Relaxed point defects in Be4SeS3 (P-43m)

Each is one defect in a periodic cell, named by the atoms that it adds and removes. Nearby atoms may have rearranged, and its site needn't be the most stable one. Unless it was free, the lattice is the bulk crystal's, which may come from another functional.

P in place of one S atom (Be32PS23Se8, atomic moments summing to 0.6 μB), relaxed in HSE06:
64
Lattice="9.8607 0 0 0 9.8607 0 0 0 9.8607" pbc="T T T"
Se 4.932 4.929 -0.001
S 7.401 7.387 0.002
Se 0.005 4.873 0.055
Be 1.308 1.232 1.234
Be 6.168 1.252 1.254
Be 8.481 3.636 1.291
Be 3.666 3.663 1.261
Be 1.275 6.185 1.279
Be 6.189 6.195 1.264
Be 3.674 8.577 1.257
Be 8.607 8.593 1.256
S 7.369 9.849 2.446
P 0.11 2.461 2.467
S 4.923 2.464 2.465
S 7.369 4.941 2.484
S 2.495 4.952 2.473
S 0 7.394 2.465
S 4.935 7.394 2.465
S 2.494 9.839 2.457
Be 8.482 1.291 3.633
Be 1.276 8.599 3.646
Be 3.666 1.26 3.665
Be 1.309 3.691 3.689
Be 6.171 3.67 3.672
Be 3.674 6.207 3.669
Be 8.608 6.191 3.67
Be 6.19 8.588 3.662
Se 0.005 0.053 4.874
S 7.37 2.482 4.942
Se 0.01 4.944 4.945
Se 4.927 4.943 4.945
S 2.46 7.405 4.933
S 7.401 7.401 4.93
Se 4.932 9.859 4.931
S 2.494 2.472 4.952
Be 1.275 1.278 6.185
Be 6.19 1.263 6.196
Be 3.674 3.668 6.208
Be 8.608 3.668 6.191
Be 1.267 6.199 6.2
Be 6.203 6.198 6.2
Be 3.666 8.595 6.192
Be 8.592 8.609 6.177
S 7.4 0.001 7.389
S 0 2.463 7.395
S 4.935 2.464 7.396
S 2.46 4.932 7.406
S 7.401 4.928 7.402
S 4.93 7.394 7.395
S 9.858 7.394 7.396
S 2.459 9.858 7.385
Be 3.673 1.256 8.578
Be 8.607 1.254 8.594
Be 1.276 3.644 8.6
Be 6.19 3.661 8.589
Be 3.666 6.19 8.596
Be 8.592 6.176 8.61
Be 1.267 8.585 8.586
Be 6.204 8.585 8.587
S 2.494 2.456 9.841
Se 0.009 9.844 9.845
Se 4.926 9.845 9.846
S 7.37 2.444 9.851
S 2.459 7.384 9.859

P in place of one S atom (Be32PS23Se8, charge +1, atomic moments summing to 1.2 μB), loosely relaxed in HSE06:
64
Lattice="9.8607 0 0 0 9.8607 0 0 0 9.8607" pbc="T T T"
Se 0.004 0.029 0.03
Se 0.01 4.89 0.037
S 7.407 7.399 0.004
Be 1.41 1.241 1.241
Be 3.695 3.658 1.246
Be 8.447 3.715 1.25
Be 6.169 1.255 1.256
Be 1.267 6.2 1.268
Be 6.183 6.21 1.255
Be 3.684 8.573 1.251
Be 8.604 8.598 1.27
P 0.011 2.401 2.403
S 2.49 4.931 2.442
S 4.929 2.462 2.464
S 7.354 4.954 2.482
S 0 7.396 2.464
S 4.93 7.392 2.463
S 2.511 9.831 2.466
S 7.369 9.854 2.456
Be 1.275 8.592 3.643
Be 3.695 1.245 3.659
Be 8.447 1.25 3.717
Be 1.414 3.737 3.739
Be 6.165 3.668 3.67
Be 3.675 6.21 3.676
Be 8.598 6.2 3.655
Be 6.185 8.577 3.677
Se 0.01 0.035 4.892
S 2.49 2.441 4.933
Se 4.919 4.938 4.939
Se 9.853 4.896 4.897
S 2.452 7.394 4.928
S 7.403 7.393 4.932
Se 4.935 9.848 4.942
S 7.354 2.481 4.956
Be 1.267 1.266 6.201
Be 6.183 1.254 6.211
Be 3.675 3.675 6.211
Be 8.598 3.653 6.202
Be 1.269 6.189 6.19
Be 6.195 6.198 6.199
Be 3.66 8.587 6.197
Be 8.579 8.597 6.193
S 7.407 0.002 7.4
S 0 2.462 7.397
S 4.931 2.461 7.393
S 2.452 4.926 7.395
S 7.404 4.931 7.394
S 0.007 7.394 7.396
S 4.929 7.393 7.395
S 2.459 9.857 7.392
Be 3.684 1.25 8.575
Be 8.604 1.269 8.599
Be 1.275 3.642 8.592
Be 6.185 3.676 8.579
Be 3.66 6.196 8.588
Be 8.579 6.192 8.598
Be 1.273 8.599 8.6
Be 6.203 8.587 8.588
S 2.511 2.464 9.832
Se 4.935 4.94 9.85
Se 4.931 9.847 9.848
S 7.369 2.454 9.856
S 2.459 7.39 9.859

P in place of one S atom (Be32PS23Se8, charge +3), relaxed in HSE06:
64
Lattice="9.8607 0 0 0 9.8607 0 0 0 9.8607" pbc="T T T"
Se 4.899 0.022 0
S 7.376 2.438 0.004
Be 1.587 1.017 0.73
Be 3.947 8.241 0.936
Be 8.273 3.957 0.964
Be 6.195 6.191 1.23
Be 8.591 8.553 1.237
Be 6.152 1.268 1.283
Be 3.686 3.686 1.264
Be 1.26 6.163 1.319
S 7.298 9.758 2.398
S 4.924 2.492 2.463
S 2.427 4.848 2.487
S 7.382 4.959 2.469
S 4.898 7.337 2.455
S 0 7.419 2.466
S 2.074 0.481 2.63
P 0.407 1.746 3.205
Be 6.131 8.556 3.647
Be 8.271 1.087 3.652
Be 6.175 3.686 3.65
Be 3.623 6.142 3.652
Be 8.624 6.199 3.656
Be 1.208 8.565 3.689
Be 3.714 1.431 3.774
Be 1.412 3.616 3.881
S 7.388 2.469 4.886
Se 0.001 4.908 4.91
Se 4.954 4.972 4.926
S 2.457 7.424 4.882
S 7.391 7.409 4.899
Se 4.899 9.858 4.889
Se 0.092 0.186 4.961
S 2.629 2.548 5.143
Be 1.269 6.203 6.137
Be 6.171 1.271 6.154
Be 8.602 3.677 6.181
Be 6.203 6.209 6.195
Be 3.67 8.594 6.171
Be 1.391 1.375 6.343
Be 3.782 3.767 6.3
Be 8.407 8.509 6.299
S 0 7.431 7.322
S 7.363 0.037 7.383
S 4.995 2.478 7.402
S 9.856 2.504 7.403
S 7.403 4.935 7.377
S 2.464 4.993 7.383
S 4.927 7.413 7.38
S 2.491 9.848 7.41
Be 3.713 1.282 8.523
Be 1.26 3.72 8.535
Be 8.585 6.211 8.55
Be 1.261 8.584 8.541
Be 8.599 1.297 8.554
Be 6.207 3.681 8.58
Be 3.674 6.195 8.56
Be 6.184 8.596 8.572
S 2.522 2.541 9.752
Se 4.93 4.94 9.84
S 2.418 7.359 9.846
S 7.39 7.397 9.828
Se 9.819 9.838 9.801
Se 0.012 4.952 9.853

P in place of one S atom (Be32PS23Se8, charge +2, atomic moments summing to 0.6 μB), loosely relaxed in HSE06:
64
Lattice="9.8607 0 0 0 9.8607 0 0 0 9.8607" pbc="T T T"
Se 4.915 0.022 0.005
Se 0.023 4.927 0.011
Be 1.382 1.182 0.877
Be 8.279 3.933 0.975
Be 3.934 8.275 0.964
Be 6.198 6.191 1.23
Be 6.172 1.26 1.309
Be 3.687 3.686 1.257
Be 1.266 6.183 1.316
Be 8.588 8.574 1.253
S 7.371 9.822 2.446
S 4.92 2.489 2.471
S 2.491 4.927 2.468
S 7.377 4.946 2.472
S 4.935 7.368 2.461
S 9.856 7.411 2.465
S 2.037 0.484 2.71
P 0.473 1.985 2.838
Be 8.496 1.118 3.71
Be 6.182 3.664 3.67
Be 3.661 6.184 3.666
Be 8.614 6.202 3.667
Be 1.161 8.583 3.734
Be 6.187 8.587 3.659
Be 3.682 1.417 3.766
Be 1.438 3.672 3.772
Se 4.903 0.003 4.889
S 7.407 2.455 4.893
Se 0.011 4.901 4.89
Se 4.944 4.951 4.938
S 2.457 7.419 4.894
S 7.391 7.397 4.923
Se 9.838 9.853 5.04
S 2.552 2.529 5.1
Be 1.263 6.192 6.149
Be 6.187 1.262 6.157
Be 8.603 3.661 6.167
Be 6.204 6.202 6.195
Be 3.664 8.597 6.171
Be 8.522 8.561 6.247
Be 1.291 1.291 6.254
Be 3.733 3.727 6.275
S 7.356 0.008 7.391
S 4.97 2.46 7.395
S 9.848 2.481 7.393
S 7.408 4.924 7.378
S 2.459 4.97 7.388
S 0.001 7.376 7.374
S 4.923 7.408 7.381
S 2.474 9.85 7.392
Be 3.688 1.262 8.535
Be 8.582 1.271 8.546
Be 1.261 3.687 8.537
Be 1.27 8.574 8.539
Be 6.196 3.672 8.562
Be 3.674 6.187 8.557
Be 8.586 6.192 8.57
Be 6.188 8.59 8.576
S 2.511 2.521 9.771
Se 4.934 4.933 9.837
S 2.434 7.361 9.846
S 7.395 7.395 9.845
Se 9.821 9.824 9.788
S 7.363 2.434 9.856
